Relaxed structures: amorphous SiO2/HfO2 with an oxide layer of 75% Ta and 25% C

Each slab has the added oxide between SiO2 below and HfO2 above. Learned potentials melted, quenched and relaxed it. DFT then relaxed only its middle, for up to 12 steps.

A slab (C2Hf24O115Si24Ta6), relaxed in r2SCAN:
171
Lattice="10.5 0 0 0 10.5 0 0 0 30" pbc="T T F"
O 3.506 0.895 5.151
O 6.03 0.002 5.278
O 0.724 1.404 5.301
O 8.492 1.073 5.379
O 3.828 8.836 5.59
Si 4.524 10.298 5.814
Si 2.151 1.126 6.034
Si 7.138 0.727 6.224
Si 9.848 1.529 6.158
O 7.426 4.479 6.207
O 1.508 7.546 6.151
O 4.62 3.964 6.263
O 1.972 4.996 6.36
O 9.909 5.659 6.441
O 9.697 3.078 6.565
Si 2.565 8.672 6.634
O 6.497 2.115 6.794
Si 0.924 6.165 6.825
O 1.912 10.171 6.755
O 2.488 2.455 6.93
Si 6.124 3.7 6.866
Si 3.104 3.962 6.93
Si 8.919 4.444 6.913
O 7.571 10.186 7.407
O 4.598 0.019 7.452
O 9.974 0.565 7.471
O 3.237 8.404 8.108
Si 8.942 10.105 8.289
O 6.092 4.233 8.409
O 3.309 4.565 8.395
O 0.801 6.593 8.394
O 8.658 4.427 8.531
O 9.435 8.549 8.524
Si 4.135 9.627 8.737
Si 4.669 4.348 9.307
Si 0.028 7.645 9.352
O 5.42 9.039 9.538
O 8.874 0.348 9.714
O 3.283 0.018 9.784
O 4.554 2.945 10.106
Si 8.202 4.401 10.056
O 1.001 8.679 10.134
O 4.589 5.527 10.418
O 7.322 5.711 10.443
O 7.362 3.132 10.591
O 9.903 6.829 10.591
O 9.509 4.364 11.034
Si 5.838 9.18 11.105
Si 8.57 0.131 11.282
O 7.014 10.239 11.322
Si 3.232 0.037 11.409
Si 4.474 2.622 11.691
O 6.53 7.862 11.655
Si 0.704 9.084 11.688
Si 9.826 5.747 11.809
Si 7.078 6.392 11.901
O 4.485 9.611 11.902
O 9.672 9.602 11.866
O 3.357 1.533 11.957
Si 4.368 5.466 12.039
O 1.81 10.181 12.017
Si 7.379 2.552 12.111
O 8.588 1.485 12.161
O 5.853 2.014 12.26
O 4.015 3.95 12.489
O 3.161 6.436 12.454
O 0.649 5.454 12.69
O 5.826 5.735 12.718
O 8.513 6.257 12.664
O 0.967 7.91 12.746
Si 1.726 6.566 13.231
O 7.506 3.569 13.376
O 0.533 2.2 14.32
O 0.371 9.894 14.547
C 1.615 2.67 14.631
O 1.966 6.505 14.796
C 10.082 9.067 14.776
O 2.67 3.119 14.96
O 9.287 8.245 14.987
O 8.528 0.765 15.14
Ta 6.592 3.344 15.095
O 5.861 1.632 15.221
O 5.562 4.473 16.063
Hf 9.74 1.897 16.271
O 7.93 3.076 16.271
Ta 7.058 0.57 16.358
O 6.614 9.304 16.385
O 0.074 3.76 16.453
Hf 2.434 6.971 16.666
O 4.054 8.031 16.694
O 1.269 8.679 16.884
O 0.789 0.945 16.967
O 3.355 5.411 17.477
O 8.549 0.947 17.664
Hf 5.585 8.353 17.838
O 3.343 0.329 17.866
O 6.079 1.18 17.948
O 8.812 5.664 17.937
Ta 1.603 10.122 17.972
Ta 10.366 4.616 18.076
Hf 5.052 4.794 18.127
O 0.966 6.277 18.063
O 6.169 6.487 18.199
O 3.84 2.912 18.974
O 9.384 3.115 19.021
O 6.552 3.509 19.147
Ta 4.469 1.156 19.233
O 2.449 8.212 19.209
O 7.244 8.643 19.159
O 1.195 3.945 19.348
Hf 7.739 1.847 19.384
Hf 8.183 6.846 19.443
O 4.866 9.471 19.396
O 9.948 8.045 19.56
O 0.746 10.37 19.637
Ta 1.102 6.958 19.915
O 4.635 5.139 20.119
O 10.003 5.661 20.266
O 6.072 0.96 20.434
O 8.465 0.306 20.572
O 3.31 0.607 20.634
Hf 2.967 3.947 20.71
O 7.312 5.861 20.825
Hf 10.127 3.757 20.918
O 2.138 5.809 20.914
Hf 3.215 9.172 20.907
Hf 6.581 9.502 20.887
Hf 6.281 4.241 21.021
Hf 9.904 9.516 20.96
O 8.191 3.009 21.316
O 1.264 8.33 21.45
O 1.305 2.887 21.541
O 4.651 3.025 21.532
O 4.896 8.346 21.535
O 8.255 8.332 21.482
O 3.01 4.18 23.11
O 6.514 4.179 23.105
O 10.025 4.179 23.109
O 3.018 9.428 23.117
O 6.522 9.429 23.119
O 10.023 9.43 23.113
O 3.021 1.652 23.31
O 6.526 1.654 23.307
O 10.024 1.653 23.312
O 3.017 6.903 23.311
O 6.519 6.903 23.302
O 10.018 6.904 23.305
Hf 1.272 2.77 23.598
Hf 4.771 2.769 23.591
Hf 8.275 2.768 23.594
Hf 1.268 8.021 23.598
Hf 4.769 8.02 23.601
Hf 8.27 8.021 23.597
Hf 3.023 0.183 24.701
Hf 6.524 0.186 24.701
Hf 10.024 0.181 24.701
Hf 3.015 5.431 24.695
Hf 6.517 5.433 24.69
Hf 10.018 5.435 24.695
O 1.274 1.332 25.128
O 4.775 1.333 25.121
O 8.273 1.333 25.128
O 1.268 4.141 25.072
O 4.765 4.14 25.06
O 8.268 4.142 25.061
O 1.264 6.583 25.125
O 4.77 6.58 25.123
O 8.265 6.583 25.122
O 1.27 9.39 25.073
O 4.772 9.39 25.074
O 8.277 9.39 25.071

A slab (C2Hf24O115Si24Ta6), relaxed in r2SCAN:
171
Lattice="10.5 0 0 0 10.5 0 0 0 30" pbc="T T F"
O 3.889 1.062 5.346
O 4.682 3.587 5.262
O 5.248 6.187 5.339
O 7.399 4.626 5.374
O 4.439 8.883 5.436
O 2.062 2.992 5.699
O 0.279 1.008 5.778
Si 5.783 4.693 5.757
O 9.86 3.636 5.95
Si 3.622 2.554 5.985
O 8.658 9.953 6.035
O 9.553 6.292 6.108
Si 5.192 7.603 6.134
Si 4.602 10.347 6.143
O 6.201 0.14 6.311
Si 0.587 2.57 6.27
Si 8.778 4.847 6.274
O 6.732 8.081 6.411
O 0.325 8.695 6.545
Si 10.162 10.208 6.576
Si 7.301 9.563 6.813
Si 10.303 7.266 7.199
O 5.727 4.439 7.35
O 4.367 7.405 7.504
O 3.867 2.398 7.604
O 4.069 10.345 7.688
O 8.222 4.952 7.821
O 1.017 6.368 7.815
O 0.714 2.523 7.886
O 10.142 0.188 8.13
O 9.318 7.638 8.443
O 7.586 9.566 8.416
Si 6.739 4.906 8.507
Si 4.22 1.172 8.63
Si 10.347 1.604 8.897
O 8.874 2.292 8.949
Si 4.479 6.776 8.978
O 5.93 6.125 9.171
O 3.141 5.87 9.26
Si 1.566 6.298 9.355
Si 8.487 8.621 9.376
O 5.582 1.205 9.55
O 3.061 1.116 9.741
O 6.823 3.812 9.661
O 1.302 7.795 9.914
O 4.324 7.992 10.029
Si 8.145 3.054 10.169
O 7.466 7.771 10.286
O 0.428 1.848 10.38
O 0.753 5.364 10.415
O 9.573 9.253 10.416
O 9.036 4.14 10.944
Si 0.517 8.77 10.945
Si 6.295 1.031 11.011
O 1.457 10.05 10.977
Si 2.79 0.4 11.156
O 7.62 1.929 11.173
O 6.809 10.031 11.262
Si 10.34 4.792 11.629
Si 4.207 8.32 11.596
Si 7.013 8.493 11.666
O 3.972 9.933 11.664
Si 0.826 2.088 11.938
O 2.358 1.576 12.202
O 5.394 1.546 12.302
O 5.623 7.922 12.252
O 0.705 3.631 12.36
O 3.027 7.549 12.379
O 0.478 8.155 12.466
O 10.195 1.161 12.714
O 8.23 8.165 12.674
O 9.8 5.809 12.793
Si 1.838 8.073 13.377
O 2.229 9.549 13.882
C 10.415 0.771 13.974
Ta 8.677 6.829 13.958
Ta 5.831 1.378 14.14
O 6.786 10.177 14.198
O 7.477 2.24 14.41
O 0.933 1.442 14.521
O 7.627 5.39 14.462
O 9.797 10.391 14.495
O 1.649 7.065 14.598
O 7.021 8.055 14.819
O 4.373 0.421 15.006
C 7.248 9.258 15.029
O 5.135 2.88 15.139
Ta 2.501 0.448 15.191
Hf 7.036 3.799 15.536
O 9.614 7.462 15.454
O 7.879 9.686 16.063
O 0.515 4.988 16.223
Ta 0.914 6.633 16.312
O 2.735 1.955 16.609
O 1.849 10.003 16.569
O 5.718 4.547 16.956
O 9.964 1.366 17.081
O 8.296 3.679 17.065
O 6.49 1.84 17.157
O 2.624 6.624 17.267
O 7.226 7.261 17.34
Hf 4.521 2.681 17.368
Hf 8.695 8.532 17.586
Ta 8.284 1.851 17.78
Hf 1.228 1.119 17.922
O 10.357 7.3 17.886
Hf 6.658 5.719 18.24
O 8.289 10.301 18.608
O 4.356 1.219 18.733
O 3.834 4.017 18.78
Ta 3.087 6.244 19.033
O 0.95 10.039 18.974
O 8.269 5.155 19.308
O 1.331 5.353 19.281
O 5.038 6.131 19.311
O 1.101 2.439 19.397
O 8.531 2.375 19.533
O 8.45 7.959 19.62
Hf 10.004 6.341 19.73
O 2.741 7.842 19.806
O 6.122 2.787 20.497
Hf 4.668 1.051 20.613
Hf 1.589 3.783 20.64
Hf 8.32 9.699 20.597
Hf 4.789 4.251 20.719
Hf 1.427 9.245 20.678
Hf 8.016 3.792 20.799
O 0.222 7.653 20.894
O 3.449 2.69 21.039
O 6.535 0.053 21.12
O 10.125 4.778 21.128
O 3.082 5.305 21.117
O 6.569 5.133 21.231
O 3.106 10.437 21.182
O 10.076 10.382 21.219
O 1.341 3.958 22.847
O 4.84 3.958 22.846
O 8.335 3.959 22.849
O 1.35 9.208 22.843
O 4.852 9.207 22.848
O 8.346 9.21 22.844
O 1.343 1.237 23.037
O 4.844 1.236 23.044
O 8.343 1.24 23.04
O 1.345 6.486 23.041
O 4.847 6.487 23.043
O 8.345 6.487 23.042
Hf 3.094 0.123 23.327
Hf 6.594 0.123 23.33
Hf 10.093 0.125 23.323
Hf 3.094 5.374 23.328
Hf 6.594 5.372 23.331
Hf 10.093 5.374 23.329
Hf 1.341 2.709 24.43
Hf 4.841 2.711 24.432
Hf 8.341 2.71 24.434
Hf 1.347 7.961 24.429
Hf 4.849 7.96 24.433
Hf 8.348 7.96 24.43
O 3.09 4.008 24.804
O 6.584 4.005 24.807
O 10.086 4.005 24.803
O 3.099 9.259 24.804
O 6.6 9.256 24.806
O 10.097 9.256 24.796
O 3.088 1.565 24.852
O 6.592 1.563 24.858
O 10.093 1.562 24.854
O 3.096 6.817 24.852
O 6.598 6.813 24.858
O 10.098 6.814 24.857

A slab (C2Hf24O115Si24Ta6), relaxed in r2SCAN:
171
Lattice="10.5 0 0 0 10.5 0 0 0 30" pbc="T T F"
O 6.337 0.711 5.322
O 6.951 3.549 5.252
O 4.456 2.57 5.622
O 8.089 6.135 5.577
O 9.718 8.455 5.634
Si 6.037 2.273 5.763
O 7.079 8.586 5.804
O 1.895 8.942 5.786
O 0.237 0.528 5.929
Si 7.242 4.876 6.224
Si 8.378 7.651 6.169
Si 0.393 9.435 6.228
Si 6.135 9.835 6.243
O 2.039 2.406 6.259
O 3.613 6.975 6.313
O 4.548 9.423 6.293
O 5.799 5.492 6.618
Si 3.227 8.515 6.641
O 9.952 2.892 6.75
Si 0.662 1.818 6.835
Si 3.451 2.865 6.878
O 3.433 4.455 7.16
Si 4.321 5.8 7.184
O 6.229 2.314 7.361
O 8.01 4.345 7.569
O 6.647 10.227 7.74
O 8.595 7.397 7.757
O 0.296 9.447 7.841
Si 8.977 3.139 8.032
O 2.76 8.645 8.215
O 3.767 2.085 8.295
Si 6.831 1.205 8.361
O 0.946 1.65 8.445
O 8.358 1.677 8.463
O 4.397 6.359 8.68
Si 1.286 8.733 8.902
O 0.512 7.299 9.079
Si 8.43 7.231 9.392
O 9.644 3.368 9.465
O 5.965 1.377 9.703
Si 0.641 2.791 9.681
O 6.802 7.127 9.706
Si 4.38 1.73 9.761
O 1.228 4.399 9.755
Si 5.311 6.536 9.986
Si 0.543 5.942 10.051
O 9.353 5.997 10.083
O 8.833 8.602 10.19
O 1.311 9.628 10.214
O 5.601 5.006 10.39
O 3.698 0.514 10.566
O 4.133 2.964 10.762
O 0.849 1.771 10.94
O 4.224 7.205 11.031
O 1.551 6.436 11.256
Si 0.924 0.174 11.383
Si 4.775 4.206 11.501
Si 8.792 9.106 11.727
Si 3.032 6.53 11.966
O 10.001 10.159 11.982
O 7.388 9.833 12.072
Si 3.676 0.271 12.188
O 3.614 5.025 12.243
O 6.109 3.887 12.51
O 4.775 9.61 12.525
O 2.099 10.457 12.493
O 8.857 7.784 12.727
C 6.785 4.952 12.845
O 6.272 6.122 12.769
O 4.092 1.536 13.104
Si 6.24 9.763 13.228
O 7.958 4.891 13.349
O 2.821 7.311 13.371
O 1.724 3.403 14.014
O 6.272 0.583 14.144
Ta 7.789 6.94 14.062
O 6.653 8.443 14.145
Ta 4.912 1.786 14.867
C 1.89 2.706 14.98
O 5.846 3.379 15.095
O 3.952 9.304 15.233
Ta 2.862 7.743 15.27
O 3.124 2.374 15.412
O 6.644 5.844 15.479
O 9.016 6.936 15.469
O 0.897 2.212 15.725
O 3.924 6.346 15.771
O 1.055 7.35 15.835
O 8.378 3.655 15.904
Si 6.92 4.276 15.918
O 5.27 0.973 16.52
O 0.158 4.736 16.775
Hf 9.89 2.804 16.903
Ta 10.271 6.471 16.938
Hf 5.314 6.332 17.216
O 2.884 8.354 17.222
Hf 4.434 9.796 17.16
O 2.819 0.661 17.366
O 8.516 1.311 17.435
O 5.98 8.14 17.377
O 6.364 4.486 17.453
O 8.691 6.57 18.172
O 0.862 2.26 18.668
O 9.183 3.468 18.727
O 3.841 6.434 18.683
O 0.778 6.748 18.686
O 6.242 10.095 18.893
Ta 2.138 0.865 19.02
Ta 7.686 0.962 19.026
O 1.068 9.718 19.048
O 8.738 9.703 18.99
Hf 7.499 8.091 19.109
O 6.615 2.636 19.235
O 6.36 6.273 19.218
Hf 2.462 7.928 19.183
O 3.65 9.663 19.153
Hf 7.505 4.521 19.292
O 3.628 1.468 20.101
Hf 10.335 2.919 20.417
O 8.973 1.209 20.453
O 3.856 4.375 20.467
Hf 4.768 6.104 20.536
Hf 10.297 6.28 20.538
Hf 10.175 9.695 20.516
Hf 5.026 2.791 20.605
O 9.012 7.865 20.588
Hf 5.027 9.732 20.599
O 8.944 4.804 20.693
O 3.762 7.868 20.818
O 6.361 8.241 20.866
O 0.992 1.013 20.963
O 0.965 4.542 20.956
O 6.325 4.496 21.011
O 1.038 8.049 20.976
O 6.155 0.942 21.071
O 5.115 2.785 22.648
O 10.367 2.785 22.642
O 5.116 6.285 22.649
O 10.367 6.286 22.643
O 5.117 9.784 22.648
O 10.367 9.784 22.644
O 2.394 2.78 22.844
O 7.642 2.78 22.844
O 2.394 6.28 22.842
O 7.643 6.281 22.843
O 2.395 9.78 22.84
O 7.644 9.78 22.844
Hf 1.282 1.03 23.127
Hf 6.531 1.029 23.133
Hf 1.281 4.53 23.127
Hf 6.53 4.531 23.132
Hf 1.281 8.03 23.126
Hf 6.53 8.03 23.132
Hf 3.867 2.779 24.233
Hf 9.119 2.78 24.228
Hf 3.866 6.28 24.233
Hf 9.118 6.28 24.229
Hf 3.866 9.779 24.231
Hf 9.119 9.778 24.23
O 5.162 1.032 24.605
O 10.413 1.034 24.6
O 5.162 4.532 24.607
O 10.413 4.531 24.599
O 5.162 8.033 24.606
O 10.414 8.033 24.601
O 2.722 1.03 24.655
O 7.974 1.03 24.656
O 2.721 4.531 24.655
O 7.973 4.531 24.655
O 2.721 8.03 24.654
O 7.973 8.029 24.657

A slab (C2Hf24O115Si24Ta6), relaxed in r2SCAN:
171
Lattice="10.5 0 0 0 10.5 0 0 0 30" pbc="T T F"
O 7.549 8.555 5.215
O 9.002 6.321 5.396
O 10.416 8.448 5.352
O 5.518 10.246 5.559
O 6.22 2.295 5.747
Si 8.935 7.883 5.756
O 3.552 1.296 5.857
O 8.865 1.651 5.94
O 2.024 6.709 6.009
O 2.268 9.375 5.968
O 0.997 1.225 6.085
Si 5.123 1.172 6.237
O 8.237 4.099 6.206
O 0.493 4.634 6.155
Si 1.264 8.144 6.255
Si 6.49 9.203 6.294
Si 9.44 5.14 6.425
Si 2.34 0.419 6.491
Si 7.66 2.62 6.459
Si 10.136 1.412 6.91
Si 1.809 5.321 6.875
O 5.609 8.139 7.149
O 3.163 4.462 7.177
O 7.305 10.165 7.342
O 8.773 8.165 7.365
O 9.89 0.076 7.788
O 0.75 8.021 7.805
O 5.156 1.197 7.875
O 10.246 2.674 7.938
O 9.471 5.821 7.902
O 2.434 0.303 8.101
O 7.465 2.416 8.063
Si 8.641 9.618 8.067
O 1.423 5.681 8.428
O 5.323 3.706 8.575
Si 4.047 4.688 8.569
O 4.529 6.225 8.581
Si 0.167 6.698 8.601
Si 5.025 7.752 8.625
Si 6.013 2.256 8.772
O 3.753 8.69 9.042
O 7.536 4.912 9.444
Si 2.906 10.11 9.447
Si 10.223 2.81 9.547
O 8.434 9.419 9.64
O 6.252 7.855 9.704
O 3.29 3.944 9.86
O 9.632 4.268 10.047
O 1.199 2.525 10.104
O 10.35 7.094 10.102
O 3.454 1.031 10.151
O 6.19 1.726 10.286
O 9.241 1.776 10.303
C 8.313 4.599 10.285
O 1.622 9.69 10.36
Si 2.767 2.529 10.495
Si 7.366 8.641 10.587
O 6.539 9.755 11.407
Si 6.359 0.848 11.649
O 8.004 4.59 11.584
Si 9.905 7.311 11.637
O 8.316 7.748 11.579
Si 9.288 1.637 11.926
Si 1.079 9.89 11.888
O 2.921 2.49 12.117
O 10.384 0.467 12.21
O 0.388 8.451 12.29
O 7.751 1.331 12.376
O 10.072 5.899 12.444
O 5.017 0.948 12.542
O 9.8 3.038 12.624
O 2.415 10.387 12.696
Si 9.181 4.553 12.766
Si 3.446 1.168 12.935
O 8.55 4.73 14.218
O 3.389 1.452 14.519
O 0.706 1.391 15.09
O 8.266 10.316 15.096
O 5.109 8.205 15.162
O 5.736 0.457 15.325
O 7.767 7.731 15.313
Ta 6.708 9.257 15.65
O 6.062 5.705 15.694
C 1.22 2.313 15.804
O 0.831 3.522 15.776
Hf 8.171 5.871 15.775
O 2.462 7.543 15.848
O 3.34 4.902 15.897
Ta 4.461 6.576 15.905
Hf 9.816 0.286 16.065
O 10.114 6.714 16.099
Ta 4.234 1.011 16.224
O 2.161 2.063 16.683
Ta 1.024 7.48 16.958
Ta 2.225 4.213 17.216
O 0.087 9.318 17.188
O 9.502 1.568 17.411
O 4.805 2.313 17.374
O 6.693 9.368 17.447
O 4.04 10.061 17.375
O 8.28 5.029 17.569
O 4.484 6.769 17.713
O 1.576 5.843 17.761
O 3.257 3.869 18.714
O 0.743 3.78 18.829
O 1.331 7.989 18.978
Hf 5.291 9.618 19.01
O 6.305 0.951 19.127
O 1.188 0.807 19.2
Hf 10.11 2.166 19.226
O 5.705 4.586 19.211
O 6.362 7.681 19.258
Hf 0.002 9.541 19.331
Hf 7.711 4.624 19.358
Hf 4.766 2.489 19.488
Ta 4.919 6.386 19.611
O 9.038 8.421 19.82
O 3.924 0.562 19.854
O 3.96 8.221 19.94
O 9.2 0.484 20.039
O 8.366 2.87 19.956
O 3.253 5.85 20.417
Hf 1.835 4.273 20.495
O 8.4 5.923 20.554
Hf 7.373 1.021 20.778
Hf 2.174 7.615 20.78
Hf 2.274 0.968 20.882
O 3.197 2.763 20.87
Hf 7.607 7.677 20.892
O 6.468 9.644 21.048
O 0.696 2.537 21.118
O 5.963 2.481 21.142
O 0.917 6.042 21.142
O 1.194 9.516 21.119
O 5.87 6.306 21.232
O 4.231 0.832 22.781
O 9.481 0.83 22.773
O 4.226 4.335 22.783
O 9.478 4.338 22.773
O 4.227 7.832 22.783
O 9.478 7.831 22.773
O 1.508 0.827 22.972
O 6.755 0.829 22.974
O 1.505 4.327 22.975
O 6.752 4.331 22.978
O 1.506 7.826 22.977
O 6.754 7.829 22.979
Hf 0.396 2.576 23.257
Hf 5.643 2.579 23.267
Hf 0.392 6.077 23.26
Hf 5.64 6.081 23.268
Hf 0.395 9.576 23.258
Hf 5.643 9.58 23.266
Hf 2.978 0.826 24.364
Hf 8.232 0.828 24.359
Hf 2.976 4.326 24.367
Hf 8.23 4.33 24.361
Hf 2.977 7.826 24.367
Hf 8.231 7.828 24.362
O 4.273 2.579 24.738
O 9.525 2.582 24.727
O 4.271 6.081 24.741
O 9.524 6.082 24.734
O 4.273 9.579 24.738
O 9.525 9.578 24.729
O 1.831 2.575 24.788
O 7.086 2.579 24.788
O 1.83 6.074 24.79
O 7.083 6.079 24.791
O 1.831 9.578 24.789
O 7.085 9.581 24.789

A slab (C2Hf24O115Si24Ta6), relaxed in r2SCAN:
171
Lattice="10.5 0 0 0 10.5 0 0 0 30" pbc="T T F"
O 5.884 4.93 5.317
O 6.747 2.186 5.403
O 7.482 9.965 5.469
O 4.007 6.961 5.601
O 6.456 7.503 5.615
O 4.28 2.982 5.766
O 2.08 8.963 5.809
O 2.395 1.121 5.885
O 1.597 6.34 5.938
Si 5.82 3.424 5.973
O 1.711 3.65 5.969
Si 5.43 6.338 6.044
Si 7.099 0.85 6.269
Si 2.645 7.499 6.291
O 8.898 7.745 6.327
Si 7.484 8.54 6.281
Si 2.865 2.581 6.406
O 9.919 5.189 6.388
Si 1.023 4.974 6.58
Si 1.762 10.338 6.64
O 0.201 0.15 6.969
O 5.765 0.5 7.169
Si 9.241 6.435 7.218
O 8.332 1.097 7.289
O 6.34 3.605 7.513
O 5.428 6.012 7.659
O 7.07 8.876 7.829
O 7.943 5.783 7.909
O 2.886 7.628 7.895
O 3.097 2.569 8.005
Si 9.657 0.679 8.1
O 2.472 10.2 8.083
O 1.308 4.886 8.182
Si 6.574 5.019 8.296
O 10.321 6.966 8.339
Si 6.027 9.979 8.419
Si 3.154 8.936 8.817
O 10.076 2.051 8.894
Si 2.391 3.804 8.932
O 4.735 9.194 8.947
O 9.438 9.995 9.19
O 6.648 0.334 9.648
O 3.664 4.535 9.598
O 6.259 4.529 9.817
O 9.747 4.822 9.824
Si 10.269 6.405 9.906
Si 10.313 3.264 9.981
O 1.44 3.254 10.117
O 2.462 8.674 10.212
Si 4.884 3.886 10.46
O 4.552 2.27 10.6
O 9.345 7.623 10.556
Si 9.421 9.262 10.65
O 1.06 6.335 10.905
Si 6.892 0.355 11.253
O 9.672 2.781 11.351
O 0.311 9.726 11.383
Si 1.898 9.386 11.542
O 8.096 9.77 11.482
O 2.808 0.249 11.673
Si 4.133 1.215 11.815
O 5.415 0.192 11.948
O 7.37 1.775 11.891
O 4.896 4.423 11.973
Si 8.548 2.686 12.491
Si 1.363 6.614 12.509
O 1.98 8.142 12.617
O 2.479 5.51 13.041
O 3.804 2.204 13.097
O 8.041 4.091 13.083
O 10.483 6.423 13.32
Ta 3.904 4.392 13.567
O 9.419 1.915 13.688
C 0.076 2.568 13.915
O 1.115 1.859 13.972
O 0.084 3.82 13.994
Ta 9.015 5.441 14.13
O 7.515 6.731 14.172
O 4.554 7.896 14.214
O 5.074 5.383 14.508
O 2.839 10.028 14.461
Si 3.241 8.551 14.945
Hf 2.925 1.443 14.963
Ta 6.049 7.187 15.24
O 3.71 3.395 15.254
O 2.026 7.583 15.349
O 9.461 8.211 15.525
O 4.794 0.924 15.765
O 9.065 5.111 15.822
C 10.088 9.053 16.025
O 6.388 8.835 16.057
O 1.849 1.967 16.544
O 3.862 8.671 16.53
O 0.203 9.92 16.511
O 6.049 6.003 16.749
Hf 4.674 4.248 16.887
O 3.343 5.597 17.016
Ta 5.192 10.183 17.039
Hf 2.498 7.279 17.332
O 9.578 2.341 17.413
Ta 0.8 2.419 17.995
O 6.517 3.763 18.002
O 3.714 0.094 18.157
O 6.37 0.587 18.18
O 0.816 7.437 18.286
O 3.759 3.338 18.356
O 8.387 7.212 18.415
O 1.042 4.187 18.56
Hf 6.911 5.729 18.703
O 5.98 7.739 18.773
Hf 8.14 2.725 18.875
O 1.194 0.809 19.033
O 8.677 4.579 19.273
O 3.188 7.645 19.297
O 8.542 0.66 19.477
O 5.067 5.437 19.82
Hf 3.219 0.527 19.998
O 10.093 2.59 20.092
Ta 8.565 7.741 20.125
Hf 6.48 0.511 20.214
Hf 4.087 3.664 20.237
Hf 1.271 7.663 20.172
O 4.824 1.824 20.251
Hf 0.117 4.572 20.278
Hf 4.935 7.641 20.298
O 10.052 9.017 20.274
Hf 10.255 0.528 20.411
O 9.977 6.468 20.53
O 4.77 9.705 20.462
O 7.267 2.378 20.717
O 7.32 6.349 20.712
O 2.424 2.481 20.755
O 1.922 5.74 20.763
O 7.39 9.232 20.794
O 2.016 9.541 20.799
O 0.72 0.678 22.372
O 5.972 0.675 22.375
O 0.717 4.165 22.383
O 5.967 4.165 22.377
O 0.719 7.664 22.372
O 5.97 7.665 22.37
O 3.245 0.668 22.563
O 8.495 0.671 22.571
O 3.241 4.164 22.577
O 8.492 4.168 22.58
O 3.241 7.662 22.561
O 8.492 7.669 22.568
Hf 2.129 9.415 22.849
Hf 2.125 2.415 22.862
Hf 7.377 2.419 22.864
Hf 2.124 5.912 22.862
Hf 7.377 5.917 22.859
Hf 7.379 9.419 22.858
Hf 4.71 7.662 23.949
Hf 4.711 0.665 23.954
Hf 9.964 0.669 23.957
Hf 4.712 4.163 23.959
Hf 9.961 4.167 23.966
Hf 9.961 7.668 23.955
O 0.753 2.415 24.336
O 6.001 2.417 24.334
O 0.751 5.92 24.333
O 6 5.916 24.326
O 0.752 9.419 24.317
O 6 9.416 24.321
O 3.561 2.411 24.388
O 8.813 2.417 24.393
O 3.562 5.918 24.385
O 8.811 5.923 24.387
O 3.562 9.413 24.375
O 8.814 9.418 24.386
